Relaxed point defects in Na3Li2SbO5 (C2/m)

Each is one defect in a periodic cell, named by the atoms that it adds and removes. Nearby atoms may have rearranged, and its site needn't be the most stable one. Unless it was free, the lattice is the bulk crystal's, which may come from another functional.

N in place of one O atom (Li16NNa24O39Sb8, charge +1, atomic moments summing to 1.4 μB), relaxed in r2SCAN:
88
Lattice="8.1815 0 6.0408 1.957 8.4507 -6.04 -1.957 8.4507 6.04" pbc="T T T"
O 2.734 8.491 -3.92
O 0.985 6.33 -3.023
Sb 0.98 8.344 -3.022
N 0.982 10.562 -3.022
Li 3.921 8.454 -2.351
O 4.295 6.36 -2.122
O 4.31 10.554 -2.124
O 1.92 4.227 -1.275
O 1.907 8.468 -1.275
O 1.909 12.659 -1.274
Na 2.37 6.339 -0.986
Na 7.425 8.449 -1.008
Na 2.446 10.563 -0.923
Na 0.006 0.016 -0.009
Na 0.007 4.207 -0.007
Na 5.071 6.341 -0.001
Na -0.002 8.462 0.004
Na 5.07 10.563 0
Na -0.001 12.661 0.005
Na 7.697 10.562 0.922
Na 2.733 4.23 0.976
Na 7.775 6.337 0.984
Na 2.718 8.449 1.005
Na 2.718 12.676 1.003
O 3.153 2.112 1.273
O 3.147 6.339 1.272
O 8.234 8.467 1.272
O 3.145 10.562 1.268
O 3.147 14.785 1.272
O 0.78 4.184 2.122
O 5.849 6.339 2.121
O 0.777 8.443 2.123
O 5.832 10.568 2.123
O 0.781 12.676 2.124
Li 1.372 2.111 2.259
Li 6.266 4.221 2.321
Li 1.235 6.381 2.315
Li 1.19 10.562 2.333
Li 6.222 12.671 2.349
Li 1.234 14.746 2.316
Li 6.214 8.451 2.352
Sb 4.113 2.112 3.021
O 4.084 4.223 3.022
Sb -0.975 4.329 3.02
Sb 4.093 6.337 3.019
Sb -0.977 8.476 3.018
O 4.1 8.451 3.018
O -0.975 10.562 3.018
Sb 4.073 10.562 3.018
Sb -0.974 12.65 3.018
O 4.077 12.673 3.033
Sb 4.093 14.788 3.019
Li 6.996 2.114 3.706
Li 1.977 4.225 3.684
Li 6.952 6.294 3.723
Li 1.922 8.453 3.716
Li 1.932 12.672 3.712
Li 6.954 14.832 3.721
Li 6.815 10.565 3.78
O 7.41 4.229 3.915
O 2.337 6.335 3.918
O 7.408 8.488 3.915
O 2.328 10.555 3.923
O 7.41 12.629 3.917
O 5.041 2.113 4.771
O 5.04 6.336 4.767
O -0.041 8.45 4.765
O 5.032 10.562 4.765
O 5.04 14.791 4.767
Na 5.469 4.227 5.032
Na 0.401 10.563 5.047
Na 0.412 6.338 5.054
Na 5.455 8.445 5.06
Na 5.454 12.681 5.06
Na 3.114 6.334 6.039
Na 3.113 10.563 6.04
Na 5.818 6.336 7.025
Na 0.776 8.444 7.017
Na 5.827 10.562 7.032
O 6.281 4.206 7.313
O 6.268 8.448 7.312
O 6.27 12.675 7.313
O 3.892 6.314 8.16
O 3.901 10.572 8.156
Li 4.297 8.454 8.365
O 2.155 8.452 9.042
O 7.2 6.343 9.063
O 5.449 8.45 9.952

N in place of one O atom (Li16NNa24O39Sb8, atomic moments summing to 0.7 μB), relaxed in r2SCAN:
88
Lattice="8.1815 0 6.0408 1.957 8.4507 -6.04 -1.957 8.4507 6.04" pbc="T T T"
O 2.741 8.359 -3.927
O 0.983 6.317 -3.022
Sb 0.98 8.411 -3.023
N 0.983 10.562 -3.023
Li 3.885 8.433 -2.347
O 4.295 6.339 -2.122
O 4.292 10.55 -2.126
O 1.923 4.223 -1.27
O 1.919 8.465 -1.264
O 1.922 12.663 -1.262
Na 2.357 6.339 -0.995
Na 7.428 8.449 -1.008
Na 2.418 10.563 -0.935
Na 0.003 4.227 0
Na 5.07 6.337 0
Na 5.071 10.563 -0.001
Na 0 12.676 0
Na 7.728 10.562 0.931
Na 2.715 4.229 0.992
Na 7.785 6.337 0.994
Na 2.717 8.449 1.005
Na 2.717 12.676 1.003
O 3.142 2.111 1.267
O 3.161 6.341 1.267
O 8.221 8.462 1.259
O 3.163 10.562 1.271
O 3.162 14.782 1.267
O 0.787 4.315 2.117
O 5.849 6.312 2.12
O 0.779 8.458 2.119
O 5.853 10.572 2.124
O 0.783 12.661 2.121
Li 1.19 2.109 2.339
Li 6.267 4.225 2.328
Li 1.192 6.342 2.325
Li 6.247 8.432 2.349
Li 1.186 10.561 2.337
Li 6.258 12.692 2.345
Li 1.19 14.786 2.325
Sb 4.088 2.112 3.016
O 4.067 4.223 3.03
Sb -0.975 4.263 3.02
Sb 4.093 6.337 3.019
O -0.979 6.356 3.02
Sb -0.977 8.457 3.018
O 4.118 8.451 3.008
O -0.974 10.562 3.018
Sb 4.099 10.562 3.022
Sb -0.973 12.667 3.02
O 4.086 12.673 3.029
Sb 4.093 14.788 3.019
Li 7.001 2.114 3.701
Li 1.942 4.244 3.688
Li 6.996 6.332 3.713
Li 1.922 8.449 3.709
Li 6.997 10.567 3.698
Li 1.935 12.677 3.705
Li 6.998 14.789 3.712
O 7.409 4.214 3.92
O 2.338 6.362 3.919
O 7.4 8.359 3.921
O 2.343 10.552 3.921
O 7.402 12.763 3.925
O 5.024 2.112 4.766
O 5.025 6.333 4.772
O -0.038 8.451 4.769
O 5.044 10.562 4.771
O 5.024 14.794 4.772
Na 5.47 4.226 5.032
Na 0.4 6.338 5.045
Na 5.47 8.444 5.046
Na 0.4 10.562 5.044
Na 5.468 12.681 5.047
Na 3.113 6.339 6.04
Na -1.955 8.449 6.038
Na 8.18 8.45 6.039
Na 3.113 10.563 6.039
Na 5.828 6.336 7.034
Na 0.759 8.444 7.033
Na 5.828 10.563 7.034
O 6.267 4.211 7.302
O 6.264 8.451 7.308
O 6.267 12.673 7.311
O 3.892 6.335 8.16
O 3.887 10.574 8.157
Li 4.294 8.448 8.373
O 2.146 8.451 9.046
O 5.448 8.464 9.957

N in place of one O atom (Li16NNa24O39Sb8, charge +3, atomic moments summing to 1.5 μB), loosely relaxed in r2SCAN:
88
Lattice="8.1815 0 6.0408 1.957 8.4507 -6.04 -1.957 8.4507 6.04" pbc="T T T"
O 2.75 8.324 -3.897
O 1.151 10.453 -3.054
O 1.007 6.41 -2.934
Li 4.183 8.703 -2.64
O 4.341 10.56 -2.175
O 2.012 4.174 -1.313
O 1.949 12.666 -1.285
N 2.11 8.38 -1.075
Na 7.408 8.384 -1.1
O 3.327 8.024 -1.024
Na 2.468 10.623 -0.989
Na 1.874 6.184 -0.682
Na 0.025 3.975 -0.002
Na 5.082 10.453 -0.025
Na 0.009 12.637 -0.022
Na 4.877 6.514 0.088
Na 7.681 6.304 0.924
Na 7.743 10.526 0.923
Na 2.783 4.181 0.998
Na 2.693 12.651 0.995
O 8.194 8.405 1.105
O 3.187 2.069 1.265
Na 2.789 8.433 1.264
O 3.159 10.56 1.272
O 3.078 6.297 1.354
O 3.022 14.758 1.412
O 0.834 4.202 2.106
O 5.841 6.307 2.122
O 0.768 8.461 2.089
O 5.841 10.7 2.103
O 0.775 12.712 2.114
Li 6.485 12.608 2.215
Li 0.995 14.731 2.187
Li 1.202 2.212 2.317
Li 6.324 4.249 2.294
Li 1.217 10.457 2.292
Li 1.216 6.314 2.355
Li 6.17 8.389 2.368
Sb 9.096 8.436 2.794
Sb 4.237 14.724 2.92
O 4.094 16.768 2.942
Sb 4.145 2.19 2.993
Sb -0.912 4.217 3
O -0.93 6.31 2.966
O 4.266 8.453 2.977
Sb 4.105 10.539 3.018
Sb -0.965 12.623 3.015
O 4.079 4.228 3.056
Sb 4.11 6.326 3.055
O 3.816 12.741 3.16
Li 7.284 14.749 3.541
Li 7.016 2.11 3.694
Li 1.995 4.233 3.696
Li 6.986 6.257 3.728
Li 6.925 10.629 3.727
Li 1.877 12.365 3.681
Li 1.812 8.424 3.793
O 7.445 4.24 3.935
O 7.507 8.512 3.908
O 2.341 10.44 3.901
O 7.46 12.654 3.897
O 2.363 6.409 3.972
O 5.066 2.072 4.73
O -0.041 8.42 4.74
O 5.065 10.588 4.743
O 5.078 6.326 4.78
O 4.633 14.78 4.803
Na 5.487 4.197 5.049
Na 0.393 6.315 5.02
Na 5.478 8.455 5.04
Na 5.443 12.716 5.013
Na 0.412 10.514 5.06
Na 3.167 6.295 6.033
Na 3.143 10.566 6.019
Na 8.115 8.615 6.063
Na 5.956 6.299 6.944
Na 0.792 8.418 6.941
Na 5.837 10.587 6.995
O 6.325 4.154 7.307
O 6.239 8.451 7.294
O 6.281 12.698 7.317
O 3.99 6.145 8.125
O 3.928 10.567 8.142
Li 4.394 8.533 8.301
Sb 7.206 8.437 9.03
O 7.174 10.548 9.067
O 5.451 8.341 9.914
Na 6.243 8.434 12.009

N in place of one O atom (Li16NNa24O39Sb8, charge +2, atomic moments summing to 0.7 μB), loosely relaxed in r2SCAN:
88
Lattice="8.1815 0 6.0408 1.957 8.4507 -6.04 -1.957 8.4507 6.04" pbc="T T T"
N 1.753 9.884 -3.661
O 1.422 6.323 -3.358
Li 4.234 8.448 -2.248
O 4.31 6.51 -2.137
O 4.33 10.38 -2.128
O 1.996 4.227 -1.304
O 1.792 8.358 -1.299
O 1.969 12.673 -1.298
Na 2.455 6.316 -0.982
Na 7.368 8.415 -1.001
Na 2.386 10.497 -1.049
Na 0.052 4.23 -0.011
Na 5.065 6.304 -0.002
Na 5.098 10.592 -0.002
Na 0.046 12.659 0.002
Na 7.745 6.241 0.917
Na 2.756 12.617 0.942
Na 2.761 4.257 0.955
Na 2.696 8.438 0.993
Na 7.778 10.534 0.975
O 3.159 2.133 1.271
O 3.119 6.347 1.272
O 8.109 8.339 1.298
O 3.183 10.526 1.26
O 3.076 14.755 1.287
O 0.813 4.293 2.127
O 5.795 6.191 2.112
O 5.87 10.657 2.122
O 0.831 12.446 2.125
O 0.726 8.547 2.155
Li 1.501 2.449 2.259
Li 6.416 4.241 2.298
Li 1.204 6.408 2.302
Li 6.154 8.363 2.337
Li 1.338 10.491 2.256
Li 6.387 12.687 2.262
Li 1.348 14.404 2.344
O 4.212 8.434 2.942
Sb 4.127 2.142 3.028
Sb -0.945 4.398 3.012
Sb 4.047 6.326 3.022
O -0.948 6.392 3.006
Sb 4.119 10.531 3.01
Sb -0.926 12.573 3.012
Sb 4.092 14.741 3.015
Sb 8.987 8.123 3.06
O 9.055 10.676 3.081
O 3.921 12.657 3.116
O 3.875 4.216 3.154
Li 6.975 2.005 3.712
Li 1.932 4.395 3.736
Li 1.885 8.458 3.731
Li 6.872 10.708 3.748
Li 1.97 12.437 3.72
Li 6.94 14.792 3.73
Li 6.708 6.259 3.819
O 7.504 4.477 3.918
O 2.294 6.453 3.919
O 2.372 10.44 3.937
O 7.449 12.708 3.917
O 7.302 8.159 3.958
O 5.09 10.553 4.749
O 5.081 2.101 4.77
O 4.975 6.309 4.774
O -0.121 8.459 4.835
O 5.023 14.759 4.756
Na 5.508 4.212 5.04
Na 0.399 10.553 5.048
Na 5.481 12.665 5.03
Na 0.359 6.359 5.075
Na 5.38 8.429 5.078
Na 3.079 6.227 6.024
Na 3.157 10.648 6.039
Na 8.09 0.118 6.052
Na 8.108 8.411 6.088
Na 1.032 8.448 6.906
Na 5.8 6.344 7
Na 5.815 10.549 7.029
O 6.309 4.235 7.31
O 6.322 12.628 7.319
O 6.212 8.453 7.35
O 3.867 6.213 8.134
O 3.903 10.717 8.167
Li 4.27 8.396 8.375
O 2.244 8.448 8.958
Sb 7.152 8.479 9.098
O 6.994 10.557 9.228
O 5.39 8.393 9.975

N in place of one O atom (Li32NNa48O79Sb16, charge -1), loosely relaxed in r2SCAN:
176
Lattice="-8.1815 -8.4507 -6.0408 8.1815 -8.4507 6.0408 -12.0955 0 6.0391" pbc="T T T"
Na -8.2 -8.452 -6.025
O -10.132 -8.482 -4.788
O -7.399 -8.538 -3.93
Li -7.048 -10.555 -3.692
Li -12.016 -8.473 -3.717
Li -7.074 -6.337 -3.669
Sb -9.16 -8.354 -3.021
N -9.158 -6.337 -3.021
Sb -4.098 -6.338 -3.027
Li -6.305 -8.47 -2.322
O -5.843 -10.589 -2.124
O -10.92 -8.54 -2.11
O -5.847 -6.34 -2.128
O -3.15 -10.559 -1.273
O -8.189 -8.483 -1.253
O -3.156 -6.338 -1.271
Na -2.709 -12.671 -0.982
Na -7.797 -10.581 -1.021
Na -12.833 -8.453 -1.004
Na -2.708 -8.45 -0.991
Na -7.791 -6.338 -0.987
Na -2.708 -4.227 -0.992
Na -5.062 -14.788 0.004
Na -0.018 -12.673 0.016
Na -15.208 -10.56 -0.001
Na -5.069 -10.562 0
Na -10.12 -8.451 -0.016
Na -0.002 -8.451 0.005
Na -15.208 -6.338 -0.001
Na -5.076 -6.337 -0.003
Na -0.002 -4.225 0.005
Na -5.069 -2.112 0
Na -2.346 -14.787 0.987
Na -7.43 -12.676 0.991
Na -12.499 -10.561 0.986
Na -2.342 -10.544 1.021
Na -17.582 -8.453 1.002
Na -7.429 -8.454 0.982
Na -12.5 -6.337 0.986
Na -2.367 -6.338 0.995
Na -7.428 -4.22 0.982
Na -2.342 -2.131 1.02
O -6.982 -14.787 1.271
O -12.053 -12.675 1.268
O -1.948 -12.642 1.253
O -17.107 -10.567 1.259
O -6.988 -10.566 1.273
O -12.051 -8.45 1.268
O -1.918 -8.432 1.26
O -17.111 -6.337 1.254
O -6.991 -6.337 1.277
O -12.052 -4.225 1.268
O -1.919 -4.244 1.258
O -6.988 -2.108 1.273
O -4.291 -14.784 2.128
O -9.362 -12.676 2.122
O 0.783 -12.585 2.111
O -14.425 -10.565 2.119
O -4.295 -10.536 2.124
O -9.359 -8.449 2.124
O 0.784 -8.426 2.118
O -14.429 -6.336 2.121
O -4.299 -6.338 2.123
O 0.784 -4.251 2.117
O -9.36 -4.225 2.124
O -4.295 -2.139 2.124
Li -8.951 -14.788 2.336
Li -14.033 -12.674 2.338
Li -3.835 -12.654 2.322
Li -8.954 -10.562 2.334
Li 1.133 -10.568 2.349
Li -14.034 -8.45 2.338
Li -3.887 -8.446 2.341
Li -8.955 -6.337 2.332
Li 1.163 -6.338 2.343
Li -14.034 -4.225 2.338
Li -3.887 -4.229 2.341
Li -8.954 -2.113 2.334
Sb -6.04 -14.787 3.026
Sb -0.978 -12.771 3.021
Sb -11.118 -12.676 3.022
O -6.06 -12.67 3.029
Sb -16.187 -10.562 3.017
O -11.117 -10.563 3.02
Sb -6.047 -10.563 3.022
Sb 4.09 -10.563 3.019
O -0.98 -10.511 3.023
O -16.173 -8.455 3.01
Sb -0.978 -8.457 3.021
Sb -11.116 -8.45 3.017
O -6.062 -8.445 3.031
O -11.118 -6.338 3.024
Sb -6.052 -6.337 3.025
O -0.978 -6.338 3.02
Sb -11.116 -4.225 3.018
O -6.062 -4.23 3.032
Sb -0.979 -4.218 3.019
O -0.978 -2.166 3.019
O -11.117 -2.112 3.02
Sb -6.046 -2.111 3.023
O -6.056 -0.003 3.026
Li -3.065 -14.78 3.669
Li -8.2 -12.676 3.701
Li 1.882 -12.651 3.716
Li -13.28 -10.564 3.706
Li -3.09 -10.57 3.692
Li -8.201 -8.451 3.701
Li 1.931 -8.446 3.701
Li -13.282 -6.338 3.703
Li -3.12 -6.337 3.698
Li -8.2 -4.223 3.701
Li 1.931 -4.229 3.7
Li -3.089 -2.106 3.693
O -7.804 -14.789 3.919
O -12.874 -12.676 3.915
O -2.74 -12.59 3.929
O -7.809 -10.561 3.92
O 2.338 -10.536 3.917
O -12.871 -8.45 3.918
O -2.741 -8.425 3.924
O -7.811 -6.338 3.924
O 2.342 -6.338 3.918
O -2.74 -4.25 3.923
O -12.872 -4.225 3.918
O -7.808 -2.112 3.92
O -5.123 -14.788 4.785
O -10.182 -12.676 4.771
O -0.008 -12.643 4.789
O -5.127 -10.558 4.78
O 5.032 -10.566 4.768
O -10.181 -8.451 4.772
O -0.038 -8.432 4.782
O -5.119 -6.338 4.78
O 5.034 -6.337 4.764
O -10.181 -4.224 4.772
O -0.039 -4.243 4.781
O -5.127 -2.117 4.78
Na -4.654 -12.672 5.038
Na 0.385 -10.545 5.021
Na -4.662 -8.451 5.045
Na -9.735 -6.338 5.049
Na 0.41 -6.337 5.045
Na -4.663 -4.224 5.046
Na -9.734 -14.788 5.053
Na -9.734 -10.564 5.053
Na 5.471 -8.454 5.06
Na -9.735 -2.111 5.053
Na -1.939 -12.672 6.025
Na -7.026 -10.566 6.04
Na -1.954 -8.45 6.036
Na -7.026 -6.338 6.04
Na -1.954 -4.224 6.036
Na -9.4 -12.672 7.042
Na -4.319 -10.564 7.027
Na -9.389 -8.451 7.034
Na 0.751 -8.449 7.033
Na -4.318 -6.338 7.031
Na -9.39 -4.224 7.034
O -8.925 -10.557 7.3
O -3.871 -8.451 7.308
O -8.934 -6.338 7.3
O -6.244 -10.563 8.16
O -1.181 -8.45 8.163
O -6.241 -6.337 8.156
Li -5.852 -8.451 8.379
O -7.99 -8.445 9.048
O -7.991 -4.23 9.049
O -7.998 -12.671 9.055
Sb -2.936 -8.45 9.062
Sb -8 -6.337 9.054
O -2.935 -6.338 9.056
Li -5.098 -10.562 9.747
Li -0.018 -8.45 9.742
Li -5.097 -6.338 9.748
O -4.693 -8.45 9.956
O -2.001 -8.45 10.811
